Relaxed structures from a DFT study of interstitial H in amorphous In-Zn oxide (In:Zn = 1:1)

They can include metastable forms and reference structures, such as a clean host or a free molecule. Learned potentials proposed many of the starting structures, and made any amorphous part.

A periodic cell (HIn36O90Zn36, net moment 1 μB), relaxed in r2SCAN:
163
Lattice="12.6765 0 0 0 12.6765 0 0 0 12.6765" pbc="T T T"
O 12.648 1.506 0.074
O 11.903 4.947 0.077
Zn 12.533 10.932 0.1
O 11.565 9.173 0.172
Zn 1.817 1.759 0.496
O 8.748 5.032 0.476
Zn 7.081 10.268 0.818
In 1.132 5.283 0.875
O 0.937 7.452 0.891
O 5.682 6.597 1.016
In 4.385 4.944 1.182
Zn 10.471 5.021 1.436
Zn 7.654 6.332 1.431
O 3.498 9.824 1.444
O 9.668 0.38 1.628
Zn 11.636 1.002 1.652
Zn 2.471 8.197 1.742
O 8.921 9.705 1.715
O 10.959 3.068 1.794
O 1.792 3.269 1.842
Zn 11.969 8.073 1.799
O 12.263 11.735 1.828
In 4.046 11.885 1.822
O 2.363 0.452 1.885
O 4.96 1.191 1.866
O 7.551 2.38 1.901
O 6.195 11.324 2.135
O 10.471 6.828 2.212
Zn 6.824 0.589 2.294
H 7.487 4.949 2.472
O 3.377 6.511 2.491
In 10.334 11.149 2.47
Zn 9.422 2.21 2.613
Zn 3.374 2.322 2.68
Zn 5.247 7.4 2.697
O 0.422 5.539 2.787
O 4.769 3.863 2.967
Zn 1.028 12.456 3.01
O 7.452 7.117 3.241
In 0.092 3.45 3.262
Zn 6.843 3.554 3.338
In 9.27 8.321 3.329
O 11.261 9.301 3.263
O 12.458 1.363 3.558
O 1.725 8.553 3.575
Zn 11.396 6.175 3.896
O 5.054 8.804 3.915
Zn 3.25 9.678 3.916
In 1.908 6.375 4.117
In 6.372 10.533 4.091
O 3.966 11.539 4.075
O 11.061 4.301 4.171
O 6.782 0.088 4.27
O 8.554 2.652 4.329
Zn 0.196 9.564 4.334
O 10.22 12.04 4.366
O 3.331 1.852 4.555
O 8.279 9.766 4.613
O 0.835 11.434 4.638
Zn 4.542 4.625 4.784
In 4.912 0.682 4.935
O 1.326 4.229 4.952
O 6.494 4.626 4.96
O 9.813 7.062 5.003
In 7.895 6.187 5.168
O 0.065 6.783 5.2
In 11.877 0.336 5.328
O 3.729 6.289 5.453
In 8.101 1.088 5.625
In 10.051 3.547 5.717
In 9.553 10.858 5.931
In 4.768 8.212 5.989
O 2.989 9.439 5.997
In 2.461 11.559 6.044
In 2.105 2.717 6.06
O 5.972 10.086 6.119
O 12.546 9.169 6.233
O 1.085 0.902 6.261
O 10.193 1.547 6.277
Zn 11.148 7.795 6.256
O 6.305 2.017 6.396
Zn 0.278 5.248 6.379
O 6.755 7.408 6.417
O 3.911 3.612 6.701
O 8.662 4.794 6.681
Zn 1.573 8.296 6.784
Zn 7.676 9.075 6.807
O 4.359 12.586 6.834
Zn 6.855 3.934 6.861
O 8.097 12.12 6.949
O 11.072 11.893 7.046
O 11.457 4.303 7.147
O 9.594 9.157 7.165
O 1.652 6.239 7.444
In 3.663 5.534 7.645
Zn 12.228 10.464 7.555
In 6.069 11.395 7.687
In 4.764 1.966 7.848
O 1.33 11.388 7.817
O 4.477 7.541 8.027
O 1.339 3.013 8.104
O 5.856 5.032 8.132
Zn 9.945 5.521 8.085
O 11.393 7.014 8.092
In 9.852 0.591 8.226
In 1.045 0.759 8.367
O 8.442 2.1 8.645
In 6.532 7.092 8.568
O 6.75 9.508 8.676
O 1.7 8.642 8.765
O 3.09 1.337 8.943
In 12.115 3.412 8.92
Zn 0.539 7.041 8.866
O 8.594 6.786 8.95
O 11.734 1.295 9.135
In 10.132 8.319 9.146
Zn 3.595 8.635 9.328
O 11.791 9.938 9.394
O 5.994 12.24 9.567
O 5.503 2.398 9.732
O 3.515 4.896 9.747
Zn 7.141 1.198 9.84
O 10.569 4.583 9.784
In 1.256 10.433 9.79
O 9.014 12.347 9.924
Zn 9.246 3.156 10.006
O 3.473 10.554 9.97
In 2.412 3.154 10.157
In 5.675 4.429 10.263
Zn 10.444 11.029 10.255
O 1.294 12.535 10.327
In 3.522 12.636 10.437
O 9.128 9.551 10.467
In 7.231 10.611 10.471
O 6.274 6.479 10.579
O 0.447 3.4 10.745
O 7.773 4.222 10.708
O 0.735 6.686 10.75
Zn 12.336 0.705 11.024
Zn 11.655 5.761 11.03
Zn 2.729 6.318 11.009
In 8.459 6.179 11.085
O 10.342 7.196 11.098
O 3.755 7.942 11.208
O 3.145 1.886 11.71
O 9.764 2.354 11.783
O 11.166 11.994 11.754
O 7.15 1.31 11.878
Zn 0.426 8.265 11.866
O 1.365 10.009 11.863
Zn 5.766 7.675 12.006
O 5.919 9.623 11.989
In 3.744 9.941 12.027
In 9.215 0.302 12.142
O 8.173 11.204 12.259
O 4.319 12.121 12.308
Zn 11.557 3.073 12.35
In 9.57 8.877 12.435
In 5.122 1.613 12.461
O 5.578 3.733 12.469
O 2.844 5.058 12.469
In 7.801 3.234 12.623
O 7.937 7.609 12.631

A periodic cell (HIn36O90Zn36, net moment 1 μB), relaxed in HSE06:
163
Lattice="12.6765 0 0 0 12.6765 0 0 0 12.6765" pbc="T T T"
O 12.654 1.538 0.054
In 7.776 3.224 0.097
O 11.472 9.191 0.14
Zn 12.545 10.912 0.099
O 11.713 4.947 0.191
Zn 1.835 1.681 0.573
In 1.03 5.237 0.845
O 0.743 7.388 0.831
Zn 7.068 10.325 0.781
O 5.623 6.763 0.948
In 4.371 5.064 1.058
Zn 7.537 6.432 1.405
O 3.636 9.553 1.382
O 9.725 0.283 1.596
Zn 11.696 0.926 1.645
O 8.294 4.679 1.607
O 2.221 0.106 1.665
Zn 10.319 4.869 1.743
Zn 11.795 8.016 1.712
Zn 2.15 8.286 1.658
O 8.893 9.653 1.744
O 4.824 1.215 1.78
O 12.254 11.665 1.844
In 4.023 11.852 1.776
O 7.543 2.175 1.923
O 10.973 2.942 1.873
O 1.823 3.2 1.876
O 6.149 11.312 2.102
Zn 4.677 7.917 2.167
Zn 6.664 0.56 2.314
O 10.399 6.78 2.293
O 3.235 6.535 2.354
In 10.341 11.102 2.464
Zn 9.42 1.998 2.617
Zn 3.527 2.533 2.691
O 4.915 4.023 2.779
O 0.448 5.473 2.79
Zn 1.036 12.388 3.034
Zn 7.151 3.66 3.179
O 11.282 9.266 3.25
In 0.131 3.391 3.297
O 7.513 7.127 3.327
In 9.336 8.35 3.397
H 6.738 7.681 3.541
O 12.513 1.314 3.588
O 1.755 8.594 3.551
O 5.182 8.73 3.834
Zn 11.467 6.176 3.916
Zn 3.269 9.696 3.98
O 4.03 11.508 3.99
O 11.063 4.308 4.131
In 1.922 6.361 4.059
In 6.355 10.568 4.083
O 6.734 0.075 4.291
O 8.636 2.603 4.322
Zn 0.206 9.565 4.329
Zn 4.79 5.028 4.399
O 10.299 11.985 4.362
O 3.371 1.891 4.497
O 8.271 9.776 4.627
O 0.877 11.411 4.683
O 6.642 4.658 4.826
In 4.874 0.675 4.968
O 1.333 4.168 4.968
O 9.861 7.061 5.033
O 0.154 6.78 5.192
In 8.037 6.13 5.302
In 11.918 0.312 5.353
O 3.761 6.292 5.36
In 8.066 1.101 5.628
In 10.12 3.49 5.693
In 4.793 8.188 5.93
In 9.562 10.901 5.941
O 3.019 9.425 5.99
In 2.177 2.692 6.071
O 5.946 10.061 6.081
In 2.441 11.538 6.132
O 12.585 9.17 6.228
O 1.145 0.877 6.288
O 10.197 1.514 6.284
O 6.789 7.4 6.344
Zn 11.2 7.811 6.257
O 6.293 1.985 6.437
Zn 0.342 5.22 6.373
O 8.705 4.681 6.692
Zn 7.707 9.08 6.743
Zn 6.806 3.895 6.778
Zn 1.595 8.251 6.754
O 4.336 12.541 6.836
O 3.889 3.492 6.918
O 8.093 12.122 6.922
O 11.506 4.268 7.128
O 9.639 9.176 7.123
O 11.084 11.906 7.072
O 1.725 6.196 7.432
In 3.716 5.459 7.641
Zn 12.229 10.458 7.552
In 6.08 11.365 7.647
In 4.779 1.886 7.95
O 4.487 7.501 7.944
O 1.309 11.379 7.87
Zn 10.017 5.475 8.047
O 11.443 6.981 8.045
O 1.339 2.95 8.149
O 5.915 5.025 8.102
In 9.876 0.625 8.247
In 1.056 0.756 8.397
In 6.541 7.11 8.475
O 6.761 9.456 8.609
O 8.488 2.112 8.744
O 1.704 8.617 8.731
O 8.634 6.806 8.796
Zn 0.58 6.989 8.841
In 12.138 3.413 8.938
O 3.098 1.279 9.031
In 10.206 8.317 9.079
O 11.749 1.316 9.17
Zn 3.599 8.615 9.247
O 11.802 9.902 9.393
O 6.112 12.182 9.52
O 5.567 2.401 9.79
O 10.559 4.556 9.766
O 3.578 4.875 9.768
In 1.252 10.375 9.801
Zn 7.181 1.154 9.871
O 9.064 12.344 9.934
O 3.45 10.538 9.956
Zn 9.24 3.161 10.129
In 2.41 3.174 10.174
In 5.752 4.43 10.25
Zn 10.46 11.004 10.258
O 9.124 9.503 10.378
In 7.273 10.583 10.397
O 1.232 12.475 10.355
O 6.349 6.482 10.461
In 3.364 12.605 10.559
O 0.47 3.597 10.749
O 0.72 6.668 10.727
In 8.533 6.283 10.861
Zn 12.306 0.697 11.042
O 7.88 4.326 10.971
Zn 2.7 6.301 10.975
O 10.425 7.199 10.992
Zn 11.68 5.666 11.059
O 3.801 7.901 11.116
O 3.128 1.867 11.73
Zn 0.273 8.239 11.797
O 11.165 11.974 11.762
O 7.144 1.296 11.912
O 9.701 2.357 11.908
Zn 5.79 7.659 11.857
O 5.993 9.593 11.924
O 1.351 9.923 11.871
In 3.803 9.873 11.957
In 9.212 0.272 12.156
O 8.276 11.092 12.22
O 4.31 11.999 12.3
In 5.12 1.667 12.4
O 5.574 3.783 12.431
In 9.491 8.956 12.391
Zn 11.478 3.058 12.504
O 2.753 5.064 12.461
O 8.069 7.458 12.542

A periodic cell (HIn36O90Zn36, charge -1), relaxed in r2SCAN:
163
Lattice="12.6765 0 0 0 12.6765 0 0 0 12.6765" pbc="T T T"
O 12.651 1.514 0.079
O 11.913 4.949 0.08
Zn 12.541 10.927 0.099
O 11.575 9.165 0.18
O 8.795 5.048 0.352
Zn 1.823 1.762 0.5
Zn 7.094 10.262 0.821
In 1.135 5.282 0.878
O 0.952 7.453 0.896
O 5.703 6.591 1.026
In 4.396 4.962 1.188
Zn 10.44 5.029 1.411
O 3.491 9.829 1.437
Zn 7.675 6.282 1.477
O 9.713 0.372 1.619
Zn 11.652 0.997 1.657
Zn 2.496 8.186 1.749
O 8.933 9.72 1.699
O 10.952 3.083 1.801
O 1.79 3.271 1.845
Zn 11.982 8.066 1.81
O 12.287 11.721 1.832
In 4.038 11.883 1.821
O 2.355 0.446 1.878
O 4.944 1.185 1.864
O 7.561 2.303 1.861
O 6.183 11.31 2.139
O 10.465 6.835 2.202
Zn 6.812 0.573 2.294
O 3.396 6.524 2.51
In 10.352 11.147 2.463
Zn 9.407 2.205 2.595
H 7.81 4.876 2.606
Zn 3.39 2.339 2.678
Zn 5.321 7.407 2.72
O 0.42 5.547 2.787
O 4.776 3.868 2.954
Zn 1.037 12.452 3.021
In 0.089 3.453 3.258
Zn 6.915 3.661 3.272
O 7.407 7.22 3.26
In 9.248 8.332 3.324
O 11.255 9.296 3.265
O 12.467 1.363 3.556
O 1.711 8.556 3.571
Zn 11.375 6.174 3.89
O 5.025 8.819 3.924
Zn 3.232 9.682 3.921
In 1.904 6.379 4.117
In 6.367 10.525 4.096
O 3.937 11.549 4.081
O 11.092 4.301 4.206
O 6.768 0.071 4.277
O 8.566 2.63 4.329
Zn 0.186 9.566 4.338
O 10.237 12.033 4.364
O 3.32 1.855 4.55
O 8.283 9.79 4.619
O 0.83 11.432 4.646
Zn 4.54 4.64 4.759
In 4.907 0.694 4.935
O 1.331 4.233 4.948
O 6.458 4.623 5.008
O 9.795 7.06 4.99
In 7.859 6.18 5.115
O 0.055 6.785 5.195
In 11.874 0.343 5.329
O 3.716 6.289 5.461
In 8.089 1.089 5.623
In 10.031 3.545 5.714
In 9.556 10.863 5.933
In 4.763 8.209 5.992
O 2.977 9.434 6.003
In 2.463 11.559 6.045
In 2.098 2.719 6.059
O 5.967 10.083 6.125
Zn 11.127 7.791 6.25
O 12.533 9.163 6.234
O 1.08 0.902 6.262
O 10.2 1.545 6.282
O 6.292 2 6.404
Zn 0.261 5.244 6.365
O 6.752 7.405 6.421
O 3.894 3.601 6.719
O 8.654 4.805 6.67
Zn 1.561 8.286 6.78
Zn 7.675 9.067 6.804
O 4.349 12.581 6.831
Zn 6.836 3.944 6.856
O 8.098 12.123 6.948
O 11.075 11.891 7.049
O 11.448 4.299 7.15
O 9.592 9.159 7.169
O 1.639 6.233 7.443
In 3.656 5.529 7.643
Zn 12.226 10.458 7.557
In 6.072 11.397 7.686
In 4.751 1.959 7.848
O 1.326 11.386 7.818
O 4.473 7.541 8.028
O 1.329 3.007 8.104
O 5.838 5.031 8.142
Zn 9.932 5.522 8.077
O 11.383 7.017 8.089
In 9.85 0.588 8.225
In 1.036 0.755 8.369
O 8.438 2.095 8.633
In 6.531 7.08 8.57
O 6.76 9.518 8.679
O 1.693 8.639 8.761
O 3.076 1.326 8.943
In 12.107 3.412 8.921
Zn 0.528 7.038 8.865
O 8.591 6.785 8.959
O 11.731 1.293 9.139
In 10.123 8.32 9.155
Zn 3.589 8.628 9.331
O 11.792 9.935 9.397
O 5.99 12.25 9.56
O 5.471 2.398 9.733
O 3.5 4.896 9.748
Zn 7.126 1.22 9.83
O 10.562 4.583 9.781
In 1.256 10.431 9.79
O 9.024 12.337 9.918
Zn 9.238 3.152 10.001
O 3.473 10.555 9.966
In 2.41 3.148 10.153
In 5.663 4.429 10.268
Zn 10.45 11.027 10.266
O 1.288 12.532 10.332
In 3.521 12.637 10.443
O 9.133 9.558 10.493
In 7.237 10.622 10.473
O 6.268 6.476 10.582
O 0.446 3.399 10.743
O 7.748 4.196 10.672
O 0.736 6.683 10.748
Zn 12.332 0.71 11.031
Zn 11.655 5.752 11.031
Zn 2.732 6.319 11.013
In 8.465 6.152 11.098
O 10.357 7.198 11.084
O 3.752 7.943 11.204
O 3.149 1.886 11.712
O 7.149 1.335 11.845
O 9.78 2.345 11.765
O 11.172 11.992 11.762
Zn 0.434 8.258 11.87
O 1.368 10.004 11.859
Zn 5.828 7.674 12.031
O 5.924 9.624 11.99
In 3.757 9.933 12.024
In 9.213 0.313 12.144
O 8.125 11.257 12.261
O 4.322 12.118 12.306
Zn 11.546 3.076 12.366
In 9.587 8.831 12.443
In 5.134 1.619 12.465
O 5.577 3.738 12.471
O 2.85 5.066 12.477
In 7.808 3.25 12.626
O 7.936 7.609 12.624

A periodic cell (HIn36O90Zn36, charge -1), relaxed in HSE06:
163
Lattice="12.6765 0 0 0 12.6765 0 0 0 12.6765" pbc="T T T"
O 12.639 1.522 0.075
O 11.904 4.955 0.094
Zn 12.529 10.908 0.095
O 11.563 9.14 0.173
O 8.759 5.038 0.358
Zn 1.804 1.776 0.526
Zn 7.103 10.306 0.813
In 1.117 5.277 0.899
O 0.959 7.447 0.924
O 5.712 6.616 1.019
In 4.418 4.994 1.125
Zn 10.412 5.022 1.416
O 3.499 9.832 1.414
Zn 7.689 6.306 1.474
O 9.722 0.359 1.619
Zn 11.656 0.983 1.659
O 8.955 9.719 1.684
O 4.931 1.201 1.791
O 10.954 3.086 1.824
Zn 11.963 8.051 1.805
Zn 2.506 8.187 1.775
O 12.293 11.707 1.831
In 4.04 11.892 1.809
O 2.36 0.439 1.879
O 7.572 2.327 1.857
O 1.784 3.274 1.864
O 6.182 11.327 2.143
O 10.455 6.823 2.221
Zn 6.767 0.62 2.305
In 10.368 11.135 2.457
Zn 9.41 2.185 2.599
O 3.431 6.518 2.561
Zn 3.423 2.359 2.67
H 7.987 4.908 2.724
Zn 5.342 7.452 2.706
O 0.426 5.535 2.806
O 4.823 3.905 2.854
Zn 1.039 12.45 3.022
In 0.099 3.446 3.284
Zn 6.992 3.683 3.273
O 7.411 7.24 3.252
In 9.25 8.346 3.323
O 11.26 9.285 3.26
O 12.471 1.36 3.563
O 1.732 8.559 3.595
Zn 11.35 6.15 3.909
O 5.036 8.84 3.938
Zn 3.244 9.704 3.952
In 1.874 6.394 4.122
In 6.367 10.552 4.096
O 3.949 11.569 4.071
O 11.113 4.275 4.243
O 6.739 0.102 4.288
O 8.56 2.61 4.344
Zn 0.188 9.572 4.338
O 10.301 11.993 4.356
O 3.374 1.913 4.55
Zn 4.582 4.9 4.487
O 8.286 9.821 4.594
O 0.861 11.426 4.652
In 4.887 0.691 4.975
O 1.338 4.213 4.968
O 6.428 4.667 4.972
O 9.784 7.078 4.988
In 7.869 6.184 5.099
O 0.046 6.77 5.2
In 11.889 0.34 5.328
O 3.702 6.3 5.463
In 8.05 1.111 5.655
In 10.024 3.531 5.726
In 9.555 10.881 5.917
In 4.777 8.224 6.001
O 2.999 9.45 6.023
In 2.135 2.715 6.071
O 5.982 10.089 6.119
In 2.447 11.554 6.08
Zn 11.138 7.794 6.249
O 12.551 9.159 6.232
O 1.111 0.893 6.256
O 10.193 1.534 6.268
O 6.266 1.994 6.445
Zn 0.263 5.223 6.368
O 6.754 7.401 6.407
O 8.63 4.791 6.635
Zn 6.762 3.959 6.808
Zn 1.577 8.289 6.785
Zn 7.691 9.053 6.798
O 4.341 12.56 6.85
O 3.842 3.516 6.928
O 8.103 12.121 6.919
O 11.078 11.899 7.037
O 11.431 4.296 7.161
O 9.603 9.183 7.155
O 1.651 6.218 7.447
In 3.664 5.503 7.641
Zn 12.205 10.45 7.551
In 6.099 11.375 7.678
O 1.304 11.387 7.832
In 4.741 1.888 7.92
O 4.471 7.534 8.013
O 1.289 2.961 8.108
O 5.83 5.043 8.14
Zn 9.918 5.509 8.069
O 11.373 7.019 8.087
In 9.862 0.59 8.214
In 1.01 0.751 8.362
O 8.462 2.081 8.64
In 6.527 7.078 8.559
O 6.766 9.478 8.669
O 1.695 8.634 8.757
In 12.096 3.409 8.925
O 8.585 6.782 8.944
Zn 0.526 7.034 8.856
O 3.043 1.284 8.994
O 11.722 1.302 9.133
In 10.111 8.306 9.145
Zn 3.587 8.632 9.324
O 11.785 9.916 9.389
O 6.103 12.206 9.524
Zn 7.159 1.192 9.834
O 5.481 2.368 9.774
O 10.559 4.573 9.779
O 3.502 4.88 9.765
In 1.232 10.403 9.785
O 9.078 12.349 9.911
Zn 9.24 3.144 10.015
O 3.44 10.572 9.985
In 2.39 3.144 10.115
In 5.67 4.417 10.244
Zn 10.457 11.015 10.272
O 1.203 12.503 10.33
O 9.138 9.545 10.48
In 7.247 10.596 10.458
In 3.337 12.634 10.543
O 6.274 6.466 10.563
O 0.45 3.428 10.728
O 7.749 4.196 10.67
O 0.728 6.686 10.743
Zn 12.279 0.721 11.033
Zn 11.654 5.743 11.033
Zn 2.725 6.314 11.006
In 8.457 6.144 11.086
O 10.337 7.179 11.07
O 3.757 7.944 11.19
O 3.115 1.901 11.715
O 9.769 2.333 11.782
O 1.356 9.995 11.846
O 11.16 11.981 11.778
O 7.15 1.329 11.858
Zn 0.449 8.245 11.891
Zn 5.851 7.68 12.005
O 5.935 9.631 11.978
In 3.776 9.923 12.012
In 9.217 0.304 12.146
O 8.139 11.252 12.229
O 4.295 12.115 12.298
In 5.123 1.631 12.398
Zn 11.524 3.08 12.409
O 5.571 3.745 12.43
In 9.587 8.822 12.424
O 2.829 5.114 12.512
In 7.794 3.242 12.613
O 7.947 7.607 12.597

A periodic cell (HIn36O90Zn36, charge +1), relaxed in r2SCAN:
163
Lattice="12.6765 0 0 0 12.6765 0 0 0 12.6765" pbc="T T T"
O 12.665 1.595 0.025
Zn 11.181 2.899 0.017
In 7.765 3.194 0.069
Zn 12.505 10.951 0.12
O 11.846 4.679 0.237
O 11.525 9.205 0.195
Zn 1.833 1.761 0.477
Zn 10.333 5.784 0.736
Zn 7.042 10.265 0.782
In 1.073 5.241 0.882
O 0.875 7.427 0.939
O 5.664 6.542 1.023
In 4.32 4.931 1.186
O 8.75 4.718 1.252
O 3.478 9.807 1.448
Zn 7.595 6.279 1.454
O 8.967 0.034 1.598
O 10.44 2.122 1.696
Zn 2.464 8.171 1.708
O 2.308 0.36 1.81
H 9.473 0.906 1.772
Zn 11.92 0.971 1.761
O 8.86 9.64 1.751
In 4.055 11.873 1.824
O 4.956 1.161 1.916
O 1.841 3.23 1.859
Zn 12.024 8.249 1.894
O 12.169 11.738 1.871
O 7.439 2.447 2.015
O 6.16 11.282 2.107
Zn 6.998 0.535 2.25
O 10.535 6.989 2.201
O 3.369 6.531 2.501
In 10.234 11.124 2.492
Zn 3.412 2.288 2.691
Zn 9.377 3.296 2.71
Zn 5.265 7.354 2.727
O 0.474 5.474 2.824
O 4.686 3.893 2.992
Zn 1.118 12.367 3.066
O 7.426 7.015 3.257
In 0.305 3.441 3.387
Zn 6.642 3.447 3.434
In 9.224 8.272 3.361
O 11.207 9.373 3.371
O 1.68 8.571 3.55
O 12.659 1.389 3.627
Zn 11.36 6.032 3.743
O 10.959 4.092 3.862
O 5.042 8.796 3.903
Zn 3.238 9.668 3.886
In 1.896 6.442 4.123
In 6.351 10.53 4.054
O 3.937 11.537 4.077
O 6.816 0.065 4.248
O 10.181 12.162 4.323
O 8.474 2.859 4.442
Zn 0.189 9.564 4.394
O 3.338 1.816 4.565
O 8.267 9.774 4.599
O 0.819 11.418 4.677
Zn 4.457 4.656 4.812
In 4.954 0.674 4.915
O 1.398 4.223 5.033
O 6.398 4.636 4.973
O 9.814 6.933 4.953
O 12.651 6.681 5.118
In 7.865 6.12 5.162
In 11.887 0.373 5.327
In 8.157 1.116 5.532
O 3.68 6.33 5.472
In 10.087 3.588 5.686
In 9.575 10.903 5.859
In 4.76 8.229 5.977
O 2.99 9.449 5.982
In 2.151 2.66 6.104
Zn 11.209 7.698 6.145
O 5.966 10.104 6.09
In 2.499 11.572 6.052
O 1.114 0.855 6.282
O 10.218 1.583 6.28
O 12.599 9.088 6.272
O 6.321 1.994 6.373
Zn 0.363 5.283 6.419
O 6.749 7.405 6.376
Zn 7.686 9.078 6.636
O 3.921 3.623 6.731
O 8.669 4.787 6.699
Zn 6.843 3.913 6.837
O 4.392 12.589 6.823
Zn 1.648 8.328 6.879
O 8.142 12.154 6.902
O 11.504 4.312 7.049
O 9.619 9.144 6.99
O 11.091 11.89 7.007
O 1.669 6.276 7.482
Zn 12.279 10.48 7.499
In 6.138 11.42 7.645
In 3.693 5.552 7.671
In 4.788 1.949 7.843
O 1.369 11.352 7.836
O 4.481 7.572 8.021
O 1.33 2.951 8.094
O 5.899 5.047 8.139
Zn 9.964 5.518 8.053
O 11.406 6.996 8.075
In 9.82 0.553 8.221
In 1.051 0.72 8.386
In 6.551 7.128 8.508
O 6.849 9.472 8.595
O 8.412 2.034 8.714
In 12.082 3.361 8.835
O 1.711 8.617 8.842
O 3.105 1.325 8.945
O 8.659 6.845 8.906
Zn 0.525 7.033 8.919
In 10.155 8.43 8.895
O 11.723 1.27 9.149
O 11.794 9.936 9.341
Zn 3.613 8.618 9.374
O 6.033 12.179 9.552
O 5.517 2.434 9.716
O 10.532 4.518 9.694
O 3.544 4.924 9.761
In 1.25 10.419 9.822
Zn 7.068 1.178 9.866
O 9.023 12.174 9.873
Zn 9.17 3.174 10.022
O 3.459 10.545 10.006
In 2.404 3.192 10.127
In 5.697 4.448 10.284
Zn 10.477 10.934 10.337
O 1.263 12.528 10.35
In 7.277 10.494 10.399
O 6.284 6.52 10.515
O 9.237 9.324 10.471
In 3.496 12.634 10.455
O 0.472 3.76 10.586
O 0.696 6.69 10.807
O 7.804 4.29 10.913
In 8.451 6.277 10.94
Zn 12.289 0.709 11.043
Zn 11.855 5.385 11.016
Zn 2.687 6.316 11.02
O 3.748 7.917 11.248
O 10.379 6.725 11.637
O 3.125 1.902 11.681
O 9.608 2.265 11.737
O 11.113 12.017 11.801
O 7.086 1.255 11.913
Zn 0.363 8.249 11.909
O 5.919 9.581 11.95
O 1.314 10 11.894
In 9.084 0.208 12.039
Zn 5.746 7.629 12.016
In 3.754 9.933 12.043
O 8.255 10.978 12.177
O 4.316 12.125 12.312
In 5.08 1.607 12.517
O 5.537 3.722 12.482
O 2.783 5.053 12.479
In 9.534 8.829 12.51
O 7.932 7.495 12.617

A periodic cell (HIn36O90Zn36, charge +1), relaxed in HSE06:
163
Lattice="12.6765 0 0 0 12.6765 0 0 0 12.6765" pbc="T T T"
O 12.66 1.593 0.027
Zn 11.177 2.895 0.051
In 7.756 3.19 0.071
Zn 12.49 10.941 0.11
O 11.861 4.677 0.242
O 11.514 9.189 0.184
Zn 1.822 1.775 0.492
Zn 10.329 5.763 0.743
Zn 7.061 10.281 0.771
In 1.073 5.244 0.908
O 0.881 7.425 0.949
O 5.665 6.545 1.03
In 4.332 4.941 1.183
O 8.737 4.708 1.251
O 3.482 9.823 1.409
Zn 7.599 6.285 1.456
O 8.983 0.019 1.588
O 10.441 2.109 1.715
Zn 2.47 8.186 1.717
O 8.888 9.63 1.731
O 2.334 0.374 1.825
H 9.48 0.885 1.766
Zn 11.919 0.959 1.764
In 4.068 11.874 1.811
O 4.964 1.158 1.881
O 1.83 3.229 1.877
Zn 12.007 8.232 1.877
O 12.183 11.728 1.869
O 7.441 2.45 2.015
O 6.171 11.275 2.113
O 10.528 6.972 2.21
Zn 6.999 0.537 2.256
O 3.375 6.539 2.513
In 10.255 11.106 2.476
Zn 3.42 2.277 2.695
Zn 9.367 3.273 2.72
Zn 5.263 7.351 2.741
O 0.486 5.467 2.842
O 4.684 3.902 2.978
Zn 1.128 12.381 3.07
O 7.445 7.02 3.263
In 0.309 3.439 3.404
Zn 6.63 3.451 3.433
In 9.233 8.277 3.359
O 11.219 9.359 3.356
O 12.662 1.389 3.634
O 1.704 8.579 3.562
Zn 11.356 6.023 3.757
O 10.965 4.08 3.881
O 5.053 8.797 3.92
Zn 3.253 9.678 3.919
In 1.898 6.458 4.115
In 6.353 10.534 4.055
O 3.963 11.539 4.056
O 6.803 0.082 4.263
O 10.244 12.113 4.305
Zn 0.195 9.576 4.385
O 8.458 2.865 4.458
O 3.37 1.834 4.58
O 8.269 9.787 4.582
O 0.862 11.416 4.681
Zn 4.453 4.667 4.805
In 4.937 0.643 4.928
O 1.397 4.197 5.043
O 6.395 4.659 4.967
O 9.809 6.952 4.955
O 12.666 6.678 5.118
In 7.869 6.131 5.163
In 11.89 0.369 5.321
O 3.668 6.335 5.474
In 8.11 1.151 5.567
In 10.084 3.58 5.692
In 9.561 10.929 5.844
In 4.768 8.227 5.984
O 3.01 9.46 6.003
In 2.156 2.649 6.106
Zn 11.223 7.701 6.141
O 5.973 10.11 6.088
In 2.486 11.56 6.088
O 1.113 0.853 6.284
O 10.197 1.575 6.257
O 12.604 9.096 6.264
O 6.296 2.004 6.398
Zn 0.375 5.275 6.413
O 6.751 7.405 6.38
Zn 7.688 9.078 6.63
O 8.673 4.793 6.683
O 3.903 3.618 6.764
Zn 6.826 3.936 6.829
O 4.378 12.577 6.828
Zn 1.648 8.332 6.874
O 8.136 12.164 6.881
O 11.505 4.306 7.047
O 9.614 9.184 6.987
O 11.085 11.903 6.991
O 1.671 6.27 7.494
Zn 12.256 10.482 7.495
In 6.152 11.41 7.638
In 3.688 5.553 7.68
O 1.347 11.362 7.847
In 4.765 1.94 7.853
O 4.48 7.572 8.017
O 1.329 2.93 8.089
O 5.886 5.061 8.142
Zn 9.967 5.519 8.055
O 11.388 7.016 8.073
In 9.83 0.56 8.212
In 1.036 0.724 8.382
In 6.545 7.129 8.511
O 6.855 9.452 8.596
O 8.439 2.034 8.719
In 12.09 3.366 8.826
O 1.706 8.629 8.832
O 8.652 6.848 8.911
Zn 0.514 7.048 8.914
In 10.127 8.443 8.875
O 3.095 1.31 8.966
O 11.723 1.288 9.133
O 11.783 9.928 9.331
Zn 3.6 8.626 9.369
O 6.112 12.15 9.524
O 5.526 2.439 9.695
O 10.544 4.509 9.686
O 3.545 4.908 9.768
In 1.232 10.412 9.815
Zn 7.074 1.178 9.851
O 9.065 12.184 9.86
Zn 9.179 3.172 10.042
O 3.435 10.569 10.019
In 2.401 3.187 10.108
In 5.702 4.442 10.275
Zn 10.476 10.923 10.348
O 1.22 12.526 10.341
In 7.284 10.485 10.387
O 6.285 6.507 10.507
O 9.24 9.312 10.475
In 3.385 12.647 10.513
O 0.484 3.755 10.564
O 0.693 6.69 10.797
O 7.801 4.289 10.92
In 8.444 6.268 10.933
Zn 12.259 0.722 11.041
Zn 11.859 5.377 11.023
Zn 2.685 6.309 11.031
O 3.749 7.923 11.235
O 10.357 6.699 11.647
O 3.115 1.914 11.683
O 9.603 2.261 11.757
O 11.105 12.02 11.806
O 7.081 1.269 11.905
Zn 0.376 8.243 11.916
O 5.931 9.578 11.939
O 1.294 10 11.871
In 9.081 0.21 12.026
Zn 5.755 7.623 12.01
In 3.784 9.934 12.023
O 8.247 10.997 12.148
O 4.306 12.135 12.3
In 5.08 1.611 12.498
O 5.53 3.72 12.473
O 2.779 5.08 12.517
In 9.539 8.793 12.499
O 7.932 7.484 12.605
